Relaxed structures from a DFT study of C on O's site next to a vacancy of O in ZrO2 (P21/c)

They can include metastable forms and reference structures, such as a clean host or a free molecule. Learned potentials proposed many of the starting structures, and made any amorphous part.

A periodic cell (CO94Zr48), relaxed in HSE06:
143
Lattice="-4.2653 -10.3944 -5.2491 4.2653 -10.3944 5.2491 -11.1837 5.1972 5.2491" pbc="T T T"
Zr -3.357 -10.186 -3.711
O -4.948 -9.06 -2.739
O -4.501 -11.72 -2.513
O -4.479 -6.534 -2.496
O -2.554 -14.638 -1.903
O -7.782 -9.519 -1.827
O -2.615 -9.499 -1.837
O -2.621 -4.315 -1.827
Zr -6.091 -10.589 -1.526
Zr -6.061 -5.423 -1.516
Zr -3.794 -13.189 -1.122
Zr -3.831 -8.029 -1.095
Zr -9.086 -7.928 -1.053
O -2.102 -17.286 -0.8
O -7.256 -12.116 -0.782
O -2.099 -12.071 -0.776
O -7.286 -6.886 -0.795
O -2.116 -6.919 -0.788
O -5.351 -14.32 -0.155
O -0.271 -3.962 -0.15
O -0.235 -19.538 -0.115
O -0.23 -14.339 -0.099
O -10.559 -9.243 -0.054
O -5.389 -9.127 -0.116
O -0.221 -9.126 -0.13
O -5.38 -3.933 -0.11
C -10.411 -6.483 -0.013
O -4.914 -11.651 0.113
O -4.935 -6.467 0.123
O -3.016 -13.887 0.742
O -8.218 -8.698 0.792
O -3.035 -8.706 0.775
O -13.354 -3.482 0.81
O -8.179 -3.513 0.767
O -3.048 -3.499 0.794
Zr -1.335 -17.983 1.101
Zr -6.467 -12.76 1.074
Zr -1.336 -12.761 1.11
Zr -6.529 -7.574 1.091
Zr -1.331 -7.575 1.092
Zr -11.623 -2.38 1.08
Zr -6.499 -2.378 1.118
Zr -1.365 -2.363 1.112
Zr -11.6 -7.637 1.251
Zr -9.478 -5.024 1.438
Zr -4.198 -15.379 1.475
Zr 0.878 -15.379 1.539
Zr -9.375 -10.204 1.527
Zr -4.245 -10.163 1.528
Zr 0.905 -10.172 1.525
Zr -4.262 -4.984 1.53
Zr 0.932 -4.966 1.503
Zr -4.258 0.245 1.562
O -2.503 -16.469 1.812
O -7.673 -11.309 1.832
O -12.888 -6.133 1.845
O -7.73 -6.101 1.828
O -2.554 -6.116 1.842
O -2.558 -0.892 1.827
O -2.547 -11.299 1.861
O -7.714 -0.903 1.862
O -5.754 -14.225 2.464
O -0.672 -14.243 2.518
O -5.816 -9.055 2.505
O -0.661 -9.045 2.505
O -10.993 -3.887 2.469
O -5.821 -3.863 2.515
O -0.644 -3.859 2.471
O -5.856 1.359 2.533
O -5.295 -16.886 2.613
O -10.912 -9.108 2.575
O -5.343 -11.711 2.737
O -5.384 -6.521 2.743
O -0.188 -6.51 2.714
O -10.515 -1.351 2.733
O -10.518 -11.76 2.757
O -0.206 -11.712 2.765
O -10.52 -6.548 2.805
O -5.38 -1.334 2.769
O -3.462 -14.668 3.378
O -8.607 -9.505 3.426
O -3.464 -9.453 3.394
O 1.664 -9.497 3.419
O -8.657 -4.302 3.41
O -3.477 -4.288 3.398
O -8.621 1.01 3.384
O -8.686 -14.82 3.515
Zr -6.795 -15.659 3.629
Zr -12.067 -10.624 3.732
Zr -6.912 -10.609 3.724
Zr -1.768 -10.592 3.735
Zr -12.087 -5.407 3.725
Zr -6.965 -5.405 3.706
Zr -1.773 -5.406 3.701
Zr -12.125 -0.277 3.699
Zr -6.933 -0.219 3.745
Zr -4.632 -13.173 4.146
Zr -4.691 -7.999 4.146
Zr 0.46 -8.002 4.147
Zr -9.83 -2.831 4.13
Zr -10.026 2.285 4.107
Zr -9.829 -13.233 4.169
Zr 0.447 -13.212 4.162
Zr -9.827 -8.037 4.182
Zr -4.701 -2.837 4.166
O -8.125 -12.117 4.438
O 2.178 -12.109 4.457
O -2.974 -12.046 4.494
O -8.136 -6.901 4.471
O -3.017 -6.826 4.513
O -8.146 -1.68 4.474
O -6.23 -14.186 5.082
O -6.26 -9.1 5.129
O -1.113 -9.112 5.139
O -6.265 -3.944 5.136
O -0.644 -6.454 5.31
O -10.931 3.907 5.35
O -10.951 -11.673 5.373
O -0.651 -11.653 5.391
O -5.794 -11.605 5.36
O -10.954 -6.462 5.396
O -5.806 -6.46 5.384
O -10.958 -1.258 5.357
O -5.781 -1.326 5.39
O -9.086 1.783 5.891
O -3.905 -8.723 5.994
O 1.215 -8.68 6.037
O -9.081 -3.488 6.042
O -9.084 -8.698 6.055
O -3.893 -3.572 6.071
Zr -7.383 -7.575 6.332
Zr -2.215 -7.567 6.344
Zr -7.363 -2.395 6.352
Zr -5.115 -10.159 6.76
Zr -5.13 -5.019 6.801
O -8.591 -11.298 7.072
O -8.569 -6.082 7.082
O -8.554 -0.868 7.067
O -3.514 -6.257 7.266
O -6.744 -9.1 7.745
O -6.682 -3.893 7.754
O -6.263 -6.579 8.004
Zr -7.827 -5.412 8.975

A periodic cell (CO94Zr48, charge -1, net moment 1 μB), relaxed in HSE06:
143
Lattice="-4.2653 -10.3944 -5.2491 4.2653 -10.3944 5.2491 -11.1837 5.1972 5.2491" pbc="T T T"
Zr -3.356 -10.181 -3.72
O -4.942 -9.058 -2.745
O -4.492 -11.726 -2.508
O -4.474 -6.532 -2.5
O -2.582 -14.668 -1.867
O -7.77 -9.53 -1.835
O -2.614 -9.496 -1.834
O -2.612 -4.304 -1.829
Zr -6.083 -10.597 -1.529
Zr -6.055 -5.424 -1.523
Zr -3.8 -13.197 -1.111
Zr -3.818 -8.022 -1.099
Zr -9.062 -7.926 -1.053
O -2.098 -17.293 -0.801
O -7.25 -12.118 -0.783
O -2.102 -12.08 -0.778
O -7.245 -6.907 -0.807
O -2.105 -6.905 -0.792
O -0.234 -19.526 -0.121
O -5.361 -14.326 -0.14
O -0.23 -14.328 -0.108
O -10.547 -9.23 -0.075
O -5.373 -9.133 -0.121
O -0.224 -9.127 -0.127
O -5.379 -3.936 -0.116
O -0.253 -3.941 -0.133
C -10.268 -6.469 0.019
O -4.917 -11.658 0.121
O -4.919 -6.464 0.123
O -3.031 -13.882 0.764
O -8.188 -8.717 0.788
O -3.036 -8.699 0.78
O -13.358 -3.473 0.809
O -8.183 -3.51 0.764
O -3.049 -3.499 0.792
Zr -1.334 -17.976 1.097
Zr -6.477 -12.77 1.089
Zr -1.339 -12.766 1.106
Zr -6.515 -7.575 1.089
Zr -1.331 -7.574 1.089
Zr -11.625 -2.377 1.088
Zr -6.502 -2.382 1.107
Zr -1.348 -2.373 1.103
Zr -11.614 -7.6 1.166
Zr -4.223 -15.38 1.493
Zr 0.892 -15.373 1.534
Zr -9.385 -10.189 1.523
Zr -4.246 -10.168 1.524
Zr 0.904 -10.173 1.526
Zr -9.465 -5.025 1.45
Zr -4.257 -4.983 1.528
Zr 0.918 -4.968 1.507
Zr -4.251 0.238 1.558
O -2.51 -16.468 1.81
O -7.684 -11.313 1.839
O -2.544 -11.293 1.85
O -12.88 -6.113 1.849
O -7.7 -6.097 1.83
O -2.547 -6.107 1.836
O -2.55 -0.899 1.825
O -7.706 -0.908 1.851
O -5.784 -14.245 2.482
O -0.667 -14.246 2.512
O -10.933 -9.091 2.548
O -5.814 -9.059 2.501
O -0.665 -9.053 2.502
O -10.993 -3.874 2.486
O -5.818 -3.864 2.51
O -0.658 -3.863 2.488
O -5.848 1.348 2.52
O -5.307 -16.903 2.622
O -5.349 -11.719 2.741
O -5.367 -6.526 2.746
O -0.201 -6.527 2.722
O -10.508 -1.342 2.738
O -10.515 -11.747 2.751
O -0.211 -11.718 2.761
O -10.524 -6.537 2.798
O -5.37 -1.34 2.761
O -3.468 -14.679 3.384
O -8.616 -9.496 3.417
O -3.472 -9.468 3.398
O 1.66 -9.501 3.418
O -8.646 -4.301 3.428
O -3.48 -4.297 3.402
O -8.61 0.966 3.393
O -8.687 -14.759 3.475
Zr -6.837 -15.738 3.686
Zr -12.071 -10.614 3.724
Zr -6.921 -10.611 3.724
Zr -1.774 -10.601 3.733
Zr -12.084 -5.412 3.721
Zr -6.957 -5.411 3.711
Zr -1.773 -5.413 3.706
Zr -12.096 -0.24 3.71
Zr -6.922 -0.224 3.738
Zr -4.66 -13.197 4.147
Zr -4.692 -8.005 4.146
Zr 0.461 -8.008 4.145
Zr -9.83 -2.833 4.132
Zr -9.912 2.335 4.137
Zr -9.832 -13.224 4.159
Zr 0.451 -13.211 4.16
Zr -9.836 -8.026 4.162
Zr -4.697 -2.836 4.163
O -8.136 -12.092 4.454
O -2.98 -12.064 4.476
O 2.166 -12.101 4.458
O -8.135 -6.902 4.467
O -3.005 -6.853 4.491
O -8.14 -1.689 4.469
O -6.262 -14.197 5.094
O -6.262 -9.106 5.123
O -1.11 -9.119 5.132
O -6.262 -3.944 5.134
O -0.645 -6.457 5.317
O -10.956 -11.657 5.373
O -0.656 -11.657 5.385
O -5.795 -11.613 5.363
O -10.957 -6.461 5.392
O -5.805 -6.464 5.381
O -10.954 -1.257 5.358
O -5.782 -1.318 5.385
O -10.954 3.927 5.364
O -9.083 -8.693 6.047
O -3.911 -8.72 6.002
O 1.217 -8.682 6.037
O -9.086 -3.488 6.045
O -9.095 1.721 5.962
O -3.901 -3.555 6.055
Zr -7.376 -7.576 6.342
Zr -2.216 -7.572 6.344
Zr -7.368 -2.388 6.351
Zr -5.12 -10.161 6.765
Zr -5.133 -5.005 6.803
O -8.58 -11.283 7.08
O -8.575 -6.089 7.083
O -8.564 -0.883 7.076
O -3.497 -6.221 7.204
O -6.716 -9.079 7.74
O -6.706 -3.879 7.749
O -6.26 -6.548 8.004
Zr -7.82 -5.416 8.976

A periodic cell (CO94Zr48, charge -2), relaxed in HSE06:
143
Lattice="-4.2653 -10.3944 -5.2491 4.2653 -10.3944 5.2491 -11.1837 5.1972 5.2491" pbc="T T T"
Zr -3.36 -10.182 -3.719
O -4.939 -9.055 -2.748
O -4.489 -11.728 -2.498
O -4.47 -6.531 -2.506
O -2.606 -14.687 -1.835
O -7.765 -9.531 -1.836
O -2.609 -9.483 -1.836
O -2.619 -4.305 -1.823
Zr -6.078 -10.598 -1.529
Zr -6.047 -5.422 -1.529
Zr -3.812 -13.204 -1.094
Zr -3.811 -8.016 -1.097
Zr -9.02 -7.907 -1.053
O -2.089 -17.301 -0.808
O -7.243 -12.113 -0.787
O -2.116 -12.08 -0.77
O -12.52 -6.853 -0.802
O -7.19 -6.934 -0.821
O -2.096 -6.903 -0.796
O -0.231 -19.521 -0.123
O -5.38 -14.331 -0.109
O -0.237 -14.319 -0.119
O -10.54 -9.173 -0.106
O -5.36 -9.139 -0.12
O -0.223 -9.124 -0.135
O -5.382 -3.939 -0.118
O -0.271 -3.932 -0.118
O -4.922 -11.664 0.132
O -4.896 -6.46 0.126
C -10.079 -6.373 0.055
O -3.047 -13.883 0.782
O -8.165 -8.713 0.795
O -3.038 -8.694 0.791
O -13.341 -3.499 0.786
O -8.202 -3.491 0.774
O -3.06 -3.487 0.8
Zr -11.591 -7.509 1.042
Zr -1.336 -17.969 1.092
Zr -6.489 -12.773 1.11
Zr -1.346 -12.77 1.107
Zr -6.49 -7.576 1.096
Zr -1.332 -7.571 1.09
Zr -11.635 -2.385 1.105
Zr -6.51 -2.375 1.095
Zr -1.346 -2.379 1.102
Zr -4.249 -15.38 1.523
Zr 0.898 -15.367 1.528
Zr -9.399 -10.157 1.518
Zr -4.25 -10.178 1.529
Zr 0.896 -10.17 1.524
Zr -9.408 -5.001 1.501
Zr -4.256 -4.98 1.532
Zr 0.911 -4.961 1.513
Zr -4.251 0.238 1.556
O -2.52 -16.469 1.806
O -7.697 -11.302 1.839
O -2.546 -11.294 1.847
O -7.625 -6.078 1.841
O -2.53 -6.082 1.821
O -7.704 -0.906 1.844
O -2.545 -0.893 1.823
O -12.88 -6.102 1.87
O -5.813 -14.247 2.542
O -0.667 -14.249 2.505
O -10.95 -9.058 2.513
O -5.814 -9.059 2.505
O -0.671 -9.056 2.497
O -10.975 -3.857 2.465
O -5.815 -3.859 2.513
O -0.671 -3.86 2.51
O -5.849 1.342 2.507
O -5.335 -16.927 2.628
O -10.511 -11.731 2.744
O -5.365 -11.72 2.744
O -0.209 -6.537 2.731
O -10.512 -1.333 2.748
O -0.219 -11.725 2.757
O -10.53 -6.524 2.802
O -5.326 -6.533 2.755
O -5.368 -1.334 2.752
O -8.663 -14.674 3.408
O -3.464 -14.696 3.391
O -8.632 -9.498 3.418
O -3.487 -9.495 3.41
O 1.649 -9.511 3.423
O -3.486 -4.306 3.419
O -8.643 0.893 3.399
O -8.623 -4.298 3.486
Zr -6.893 -15.832 3.724
Zr -12.074 -10.6 3.713
Zr -6.935 -10.627 3.724
Zr -1.785 -10.618 3.739
Zr -12.087 -5.423 3.718
Zr -6.932 -5.418 3.727
Zr -1.775 -5.419 3.713
Zr -12.085 -0.215 3.723
Zr -6.923 -0.209 3.729
Zr -9.84 -13.22 4.144
Zr -9.85 -8.015 4.142
Zr -4.693 -8.019 4.149
Zr 0.46 -8.01 4.144
Zr -9.826 -2.823 4.142
Zr -4.704 -13.245 4.154
Zr 0.449 -13.208 4.161
Zr -4.693 -2.82 4.158
Zr -9.842 2.375 4.158
O -2.975 -6.911 4.437
O -8.138 -12.093 4.462
O -2.982 -12.071 4.481
O 2.157 -12.103 4.452
O -8.131 -6.912 4.455
O -8.132 -1.694 4.47
O -6.268 -9.139 5.127
O -1.107 -9.127 5.127
O -6.253 -3.936 5.141
O -0.64 -6.456 5.325
O -5.805 -11.675 5.37
O -0.648 -11.659 5.382
O -10.955 -11.646 5.371
O -10.967 -6.459 5.391
O -5.808 -6.47 5.37
O -10.951 -1.255 5.363
O -5.792 -1.281 5.375
O -10.984 3.939 5.375
O -9.094 -8.682 6.046
O -3.932 -8.709 6.024
O 1.216 -8.677 6.039
O -3.922 -3.503 6.04
O -9.101 1.673 6.005
O -9.1 -3.469 6.066
Zr -7.379 -7.576 6.346
Zr -2.221 -7.576 6.331
Zr -7.372 -2.376 6.353
Zr -5.136 -10.179 6.774
Zr -5.125 -4.983 6.792
O -3.451 -6.124 7.05
O -8.574 -11.266 7.078
O -8.589 -6.089 7.075
O -8.57 -0.888 7.085
O -6.714 -9.066 7.745
O -6.73 -3.863 7.753
O -6.278 -6.532 7.985
Zr -7.822 -5.418 8.972

A periodic cell (CO94Zr48), relaxed in DD-r2SCAN (20.6% exact exchange):
143
Lattice="-4.2734 -10.3983 -5.2344 4.2734 -10.3983 5.2344 -11.1317 5.1992 5.2344" pbc="T T T"
Zr -3.366 -10.196 -3.701
O -4.953 -9.064 -2.726
O -4.494 -11.728 -2.51
O -4.47 -6.541 -2.496
O -2.569 -14.665 -1.881
O -7.787 -9.549 -1.802
O -2.633 -9.526 -1.813
O -2.639 -4.341 -1.803
Zr -6.079 -10.59 -1.52
Zr -6.049 -5.421 -1.512
Zr -3.79 -13.19 -1.119
Zr -3.826 -8.028 -1.093
Zr -9.062 -7.932 -1.056
O -2.084 -17.317 -0.817
O -7.223 -12.144 -0.8
O -2.081 -12.1 -0.789
O -7.253 -6.913 -0.812
O -2.096 -6.947 -0.809
O -5.344 -14.329 -0.15
O -0.244 -19.548 -0.109
O -0.239 -14.348 -0.093
O -5.383 -9.134 -0.11
O -0.229 -9.132 -0.124
O -0.277 -3.963 -0.145
O -5.374 -3.939 -0.105
O -10.536 -9.25 -0.05
C -10.382 -6.489 -0.016
O -4.894 -11.655 0.106
O -4.915 -6.469 0.116
O -3.024 -13.871 0.761
O -8.207 -8.683 0.81
O -3.041 -8.687 0.791
O -13.329 -3.464 0.827
O -8.17 -3.496 0.784
O -3.054 -3.48 0.81
Zr -1.328 -17.997 1.098
Zr -6.444 -12.772 1.071
Zr -1.328 -12.772 1.108
Zr -6.506 -7.584 1.088
Zr -1.323 -7.584 1.087
Zr -11.587 -2.387 1.077
Zr -6.477 -2.387 1.114
Zr -1.358 -2.371 1.109
Zr -11.565 -7.644 1.248
Zr -9.448 -5.032 1.436
Zr -4.183 -15.39 1.47
Zr 0.879 -15.391 1.534
Zr -9.347 -10.215 1.522
Zr -4.229 -10.173 1.521
Zr 0.906 -10.182 1.52
Zr -4.246 -4.992 1.524
Zr 0.934 -4.975 1.497
Zr -4.244 0.237 1.555
O -2.472 -16.453 1.786
O -7.629 -11.293 1.807
O -2.517 -11.283 1.836
O -12.839 -6.125 1.833
O -7.688 -6.084 1.805
O -2.524 -6.097 1.815
O -7.671 -0.887 1.839
O -2.527 -0.869 1.801
O -5.735 -14.23 2.46
O -0.668 -14.248 2.517
O -5.799 -9.059 2.503
O -0.658 -9.047 2.502
O -10.962 -3.887 2.468
O -5.803 -3.865 2.513
O -0.64 -3.86 2.468
O -5.837 1.359 2.527
O -5.267 -16.897 2.602
O -10.877 -9.111 2.574
O -10.47 -11.767 2.744
O -5.311 -11.719 2.724
O -5.353 -6.527 2.729
O -0.17 -6.517 2.7
O -10.467 -1.353 2.719
O -0.189 -11.72 2.751
O -10.474 -6.551 2.792
O -5.347 -1.339 2.755
O -3.457 -14.697 3.387
O -8.587 -9.533 3.437
O -3.457 -9.479 3.399
O 1.654 -9.526 3.429
O -8.638 -4.326 3.421
O -3.47 -4.312 3.403
O -8.591 0.998 3.384
O -8.669 -14.851 3.527
Zr -6.77 -15.664 3.623
Zr -12.018 -10.625 3.722
Zr -6.879 -10.61 3.713
Zr -1.749 -10.593 3.723
Zr -12.039 -5.407 3.717
Zr -6.932 -5.405 3.696
Zr -1.752 -5.404 3.688
Zr -12.075 -0.271 3.688
Zr -6.897 -0.216 3.734
Zr -4.608 -13.176 4.132
Zr 0.459 -13.213 4.149
Zr -4.665 -8 4.133
Zr 0.473 -8.002 4.133
Zr -9.789 -2.828 4.119
Zr -9.982 2.292 4.097
Zr -9.788 -13.235 4.158
Zr -9.786 -8.036 4.169
Zr -4.673 -2.836 4.152
O -8.07 -12.146 4.405
O 2.204 -12.14 4.423
O -8.081 -6.928 4.438
O -8.094 -1.7 4.444
O -2.933 -12.076 4.461
O -2.979 -6.848 4.481
O -6.201 -14.196 5.073
O -6.231 -9.109 5.119
O -1.097 -9.119 5.127
O -6.236 -3.949 5.127
O -5.751 -11.611 5.338
O -0.617 -6.456 5.289
O -10.9 -1.256 5.335
O -10.877 3.911 5.331
O -10.893 -11.678 5.352
O -0.622 -11.657 5.37
O -10.896 -6.464 5.374
O -5.764 -6.462 5.362
O -5.738 -1.327 5.369
O -9.048 1.793 5.885
O -3.885 -8.712 5.989
O 1.216 -8.662 6.039
O -9.051 -3.467 6.045
O -9.054 -8.678 6.059
O -3.871 -3.56 6.071
Zr -7.339 -7.585 6.315
Zr -2.184 -7.577 6.325
Zr -7.319 -2.401 6.335
Zr -5.077 -10.169 6.739
Zr -5.096 -5.028 6.782
O -8.523 -11.279 7.032
O -8.502 -6.061 7.041
O -8.487 -0.849 7.029
O -3.471 -6.25 7.233
O -6.701 -9.102 7.729
O -6.642 -3.892 7.738
O -6.213 -6.584 7.975
Zr -7.771 -5.41 8.951

A periodic cell (CO94Zr48, charge -1, net moment 1 μB), relaxed in DD-r2SCAN (20.6% exact exchange):
143
Lattice="-4.2734 -10.3983 -5.2344 4.2734 -10.3983 5.2344 -11.1317 5.1992 5.2344" pbc="T T T"
Zr -3.367 -10.19 -3.707
O -4.949 -9.06 -2.73
O -4.486 -11.734 -2.504
O -4.466 -6.537 -2.499
O -2.6 -14.696 -1.841
O -7.776 -9.559 -1.808
O -2.634 -9.524 -1.806
O -2.631 -4.33 -1.802
Zr -6.072 -10.597 -1.523
Zr -6.045 -5.422 -1.518
Zr -3.798 -13.198 -1.107
Zr -3.815 -8.019 -1.095
Zr -9.038 -7.93 -1.054
O -2.08 -17.325 -0.819
O -7.218 -12.147 -0.801
O -2.085 -12.11 -0.792
O -7.214 -6.934 -0.825
O -2.086 -6.932 -0.811
O -0.244 -19.536 -0.113
O -5.356 -14.335 -0.134
O -0.24 -14.337 -0.101
O -10.526 -9.236 -0.07
O -5.368 -9.139 -0.114
O -0.233 -9.133 -0.12
O -5.374 -3.941 -0.109
O -0.261 -3.943 -0.126
O -10.507 -3.808 -0.15
C -10.239 -6.472 0.018
O -4.899 -11.661 0.115
O -4.901 -6.465 0.117
O -3.04 -13.864 0.784
O -8.178 -8.702 0.806
O -3.044 -8.678 0.799
O -13.335 -3.455 0.828
O -8.175 -3.492 0.781
O -3.057 -3.477 0.81
Zr -1.329 -17.989 1.095
Zr -6.455 -12.782 1.086
Zr -1.332 -12.777 1.105
Zr -6.493 -7.585 1.087
Zr -1.324 -7.583 1.086
Zr -11.591 -2.383 1.087
Zr -6.481 -2.39 1.104
Zr -1.342 -2.38 1.101
Zr -11.579 -7.607 1.164
Zr -9.436 -5.032 1.449
Zr -4.209 -15.391 1.489
Zr 0.892 -15.385 1.53
Zr -9.358 -10.199 1.519
Zr -4.232 -10.178 1.519
Zr 0.903 -10.183 1.522
Zr -4.243 -4.991 1.524
Zr 0.918 -4.976 1.503
Zr -4.237 0.231 1.552
O -2.481 -16.451 1.785
O -7.642 -11.298 1.815
O -2.514 -11.274 1.824
O -12.831 -6.101 1.834
O -7.659 -6.079 1.808
O -2.518 -6.086 1.809
O -7.663 -0.889 1.827
O -2.52 -0.874 1.799
O -5.768 -14.251 2.48
O -0.665 -14.251 2.512
O -10.901 -9.093 2.548
O -5.798 -9.062 2.5
O -0.664 -9.055 2.501
O -10.962 -3.874 2.486
O -5.803 -3.866 2.51
O -0.655 -3.863 2.487
O -5.83 1.349 2.517
O -5.28 -16.915 2.611
O -10.469 -11.754 2.739
O -5.319 -11.727 2.728
O -0.195 -11.726 2.747
O -5.337 -6.532 2.732
O -0.185 -6.533 2.709
O -10.462 -1.344 2.725
O -5.339 -1.344 2.747
O -10.48 -6.541 2.787
O -3.464 -14.708 3.394
O -8.597 -9.524 3.429
O -3.468 -9.496 3.407
O 1.648 -9.53 3.43
O -8.628 -4.327 3.441
O -3.475 -4.322 3.411
O -8.586 0.948 3.399
O -8.669 -14.787 3.486
Zr -6.812 -15.743 3.679
Zr -12.024 -10.615 3.715
Zr -6.888 -10.611 3.714
Zr -1.756 -10.601 3.722
Zr -12.038 -5.411 3.714
Zr -6.925 -5.41 3.702
Zr -1.754 -5.411 3.694
Zr -12.047 -0.233 3.701
Zr -6.888 -0.221 3.728
Zr -9.793 -13.225 4.149
Zr -4.637 -13.199 4.135
Zr 0.461 -13.212 4.149
Zr -4.667 -8.005 4.134
Zr 0.473 -8.007 4.133
Zr -9.792 -2.829 4.122
Zr -9.865 2.346 4.128
Zr -9.797 -8.024 4.152
Zr -4.67 -2.833 4.15
O -8.083 -12.12 4.423
O -2.939 -12.095 4.443
O 2.191 -12.131 4.425
O -8.081 -6.93 4.435
O -8.087 -1.711 4.439
O -2.965 -6.879 4.457
O -6.235 -9.114 5.115
O -1.095 -9.127 5.123
O -6.234 -3.948 5.127
O -5.753 -11.619 5.342
O -0.618 -6.458 5.297
O -10.897 -1.256 5.337
O -10.9 3.931 5.345
O -10.899 -11.661 5.353
O -0.628 -11.66 5.364
O -10.901 -6.462 5.372
O -5.764 -6.465 5.36
O -5.741 -1.317 5.364
O -3.894 -8.705 6.001
O 1.216 -8.661 6.042
O -9.058 -3.465 6.05
O -9.062 1.736 5.962
O -9.055 -8.673 6.053
O -3.884 -3.538 6.056
Zr -7.333 -7.585 6.327
Zr -2.185 -7.581 6.325
Zr -7.325 -2.394 6.335
Zr -5.084 -10.171 6.746
Zr -5.099 -5.012 6.783
O -8.513 -11.263 7.04
O -8.51 -6.068 7.044
O -8.498 -0.862 7.039
O -3.451 -6.205 7.165
O -6.674 -9.08 7.726
O -6.667 -3.877 7.735
O -6.21 -6.552 7.976
Zr -7.765 -5.413 8.953

A periodic cell (CO94Zr48, charge -2), relaxed in DD-r2SCAN (20.6% exact exchange):
143
Lattice="-4.2734 -10.3983 -5.2344 4.2734 -10.3983 5.2344 -11.1317 5.1992 5.2344" pbc="T T T"
Zr -3.369 -10.193 -3.708
O -4.944 -9.058 -2.734
O -4.48 -11.736 -2.498
O -4.459 -6.538 -2.507
O -2.622 -14.719 -1.81
O -7.769 -9.562 -1.809
O -2.628 -9.514 -1.809
O -2.637 -4.336 -1.797
Zr -6.065 -10.599 -1.524
Zr -6.033 -5.42 -1.525
Zr -3.807 -13.206 -1.092
Zr -3.806 -8.015 -1.095
Zr -8.995 -7.91 -1.055
O -2.068 -17.334 -0.828
O -7.206 -12.145 -0.808
O -2.096 -12.11 -0.787
O -7.155 -6.962 -0.841
O -12.471 -6.881 -0.823
O -2.075 -6.933 -0.817
O -0.239 -19.533 -0.116
O -5.372 -14.34 -0.104
O -0.244 -14.329 -0.114
O -10.516 -9.179 -0.103
O -5.352 -9.146 -0.113
O -0.231 -9.132 -0.128
O -5.374 -3.944 -0.112
O -0.279 -3.94 -0.112
O -4.901 -11.668 0.125
O -4.874 -6.462 0.119
C -10.046 -6.374 0.053
O -3.053 -13.865 0.799
O -8.152 -8.698 0.812
O -3.044 -8.673 0.81
O -13.318 -3.479 0.805
O -8.191 -3.472 0.793
O -3.066 -3.464 0.82
Zr -11.554 -7.518 1.041
Zr -1.327 -17.982 1.089
Zr -6.465 -12.785 1.106
Zr -1.336 -12.782 1.103
Zr -6.465 -7.585 1.092
Zr -1.323 -7.581 1.087
Zr -11.595 -2.394 1.1
Zr -6.485 -2.383 1.092
Zr -1.337 -2.386 1.099
Zr -4.23 -15.391 1.517
Zr 0.901 -15.381 1.522
Zr -9.369 -10.169 1.512
Zr -4.234 -10.188 1.525
Zr 0.898 -10.18 1.519
Zr -9.375 -5.01 1.498
Zr -4.239 -4.988 1.527
Zr 0.912 -4.969 1.507
Zr -4.235 0.231 1.549
O -2.488 -16.452 1.779
O -7.65 -11.284 1.812
O -2.514 -11.275 1.821
O -12.826 -6.089 1.849
O -7.579 -6.059 1.817
O -2.498 -6.06 1.794
O -7.656 -0.882 1.816
O -2.511 -0.868 1.795
O -5.793 -14.253 2.538
O -0.662 -14.254 2.504
O -10.916 -9.061 2.51
O -5.796 -9.062 2.505
O -0.667 -9.059 2.495
O -10.943 -3.861 2.464
O -5.796 -3.86 2.512
O -0.667 -3.861 2.509
O -5.829 1.344 2.504
O -5.302 -16.938 2.616
O -10.463 -11.74 2.729
O -5.333 -11.728 2.73
O -0.199 -11.733 2.743
O -5.293 -6.541 2.74
O -0.191 -6.544 2.717
O -10.464 -1.339 2.733
O -5.335 -1.339 2.737
O -10.484 -6.53 2.789
O -8.645 -14.707 3.419
O -3.454 -14.722 3.398
O -8.613 -9.528 3.43
O -3.482 -9.526 3.422
O 1.639 -9.542 3.434
O -3.48 -4.335 3.431
O -8.624 0.866 3.41
O -8.605 -4.328 3.501
Zr -6.858 -15.834 3.714
Zr -12.024 -10.601 3.701
Zr -6.899 -10.626 3.714
Zr -1.764 -10.619 3.728
Zr -12.038 -5.422 3.708
Zr -6.897 -5.417 3.717
Zr -1.754 -5.418 3.702
Zr -12.035 -0.213 3.711
Zr -6.888 -0.206 3.718
Zr -9.798 -13.222 4.132
Zr -4.677 -13.246 4.143
Zr 0.463 -13.21 4.148
Zr -9.807 -8.015 4.131
Zr -4.665 -8.018 4.137
Zr 0.474 -8.009 4.13
Zr -9.785 -2.821 4.13
Zr -4.665 -2.818 4.145
Zr -9.803 2.378 4.146
O -8.081 -12.125 4.428
O -2.937 -12.102 4.449
O 2.187 -12.136 4.417
O -8.072 -6.943 4.421
O -2.93 -6.941 4.401
O -8.075 -1.722 4.435
O -6.238 -9.145 5.119
O -1.091 -9.135 5.118
O -6.223 -3.94 5.132
O -10.896 -11.651 5.348
O -5.76 -11.675 5.348
O -5.763 -6.471 5.349
O -0.611 -6.457 5.303
O -10.892 -1.256 5.34
O -0.617 -11.662 5.36
O -10.908 -6.461 5.37
O -5.748 -1.281 5.353
O -10.925 3.94 5.354
O -3.915 -8.688 6.028
O 1.218 -8.656 6.043
O -3.906 -3.481 6.044
O -9.07 1.696 6.007
O -9.063 -8.661 6.051
O -9.071 -3.446 6.071
Zr -7.333 -7.586 6.328
Zr -2.188 -7.585 6.313
Zr -7.326 -2.384 6.335
Zr -5.097 -10.189 6.754
Zr -5.087 -4.991 6.772
O -8.503 -11.246 7.034
O -8.519 -6.067 7.033
O -3.395 -6.101 7.005
O -8.501 -0.866 7.044
O -6.673 -9.069 7.729
O -6.689 -3.864 7.738
O -6.223 -6.538 7.956
Zr -7.764 -5.416 8.947
